Relaxed point defects in Zr2N4C (P-3m1)

Each is one defect in a periodic cell, named by the atoms that it adds and removes. Nearby atoms may have rearranged, and its site needn't be the most stable one. Unless it was free, the lattice is the bulk crystal's, which may come from another functional.

One interstitial He atom (C9HeN36Zr18), relaxed in r2SCAN with the lattice free:
64
Lattice="5.3362 3.0809 -8.049 0 6.1617 8.049 5.3362 -3.0809 8.049" pbc="T T T"
N 5.217 3.012 -5.251
C 5.19 2.996 -4.027
N 5.221 3.014 -2.803
Zr 1.779 1.027 -1.309
Zr 5.326 1.027 -1.34
Zr 8.904 1.027 -1.34
Zr 3.552 4.098 -1.34
Zr 7.115 4.108 -1.325
Zr 5.342 7.198 -1.34
N 7.115 2.06 -0.885
N 5.342 5.132 -0.885
N 3.542 2.045 -0.827
N 5.344 1.03 0.833
N 8.886 1.03 0.833
N 3.564 4.113 0.833
N 7.115 4.108 0.831
N 5.335 7.18 0.833
N 1.779 1.027 0.926
Zr 3.572 2.063 1.328
Zr 7.115 2.052 1.31
Zr 5.335 5.135 1.31
N 3.676 -0.069 2.798
N 7.115 0.005 2.794
N 5.339 3.082 2.782
N 8.891 3.082 2.782
N 1.779 3.218 2.798
N 3.562 6.159 2.794
N 7.115 6.159 2.782
He 1.779 1.027 3.926
C 3.704 -0.085 4.022
C 7.115 -0.006 4.019
C 5.339 3.083 4.009
C 8.89 3.083 4.009
C 1.779 3.25 4.022
C 3.552 6.165 4.019
C 7.115 6.158 4.009
N 3.673 -0.067 5.246
N 7.115 -0.016 5.246
N 5.339 3.083 5.233
N 8.891 3.083 5.233
N 1.779 3.214 5.246
N 3.544 6.169 5.246
N 7.115 6.158 5.233
Zr 5.341 1.018 6.709
Zr 3.552 4.117 6.709
Zr 7.115 4.108 6.709
N 5.351 -1.036 7.222
N 3.552 2.051 7.164
N 7.115 2.053 7.181
N 5.335 5.135 7.181
N 8.895 5.135 7.181
N 1.779 5.152 7.222
N 5.329 1.032 8.882
N 3.558 4.099 8.882
N 7.115 4.108 8.888
Zr 5.321 -1.018 9.377
Zr 3.559 2.055 9.359
Zr 7.115 2.056 9.365
Zr 1.779 5.118 9.377
Zr 5.338 5.134 9.365
Zr 8.892 5.134 9.365
N 5.332 3.079 10.843
C 5.342 3.084 12.068
N 5.35 3.089 13.295
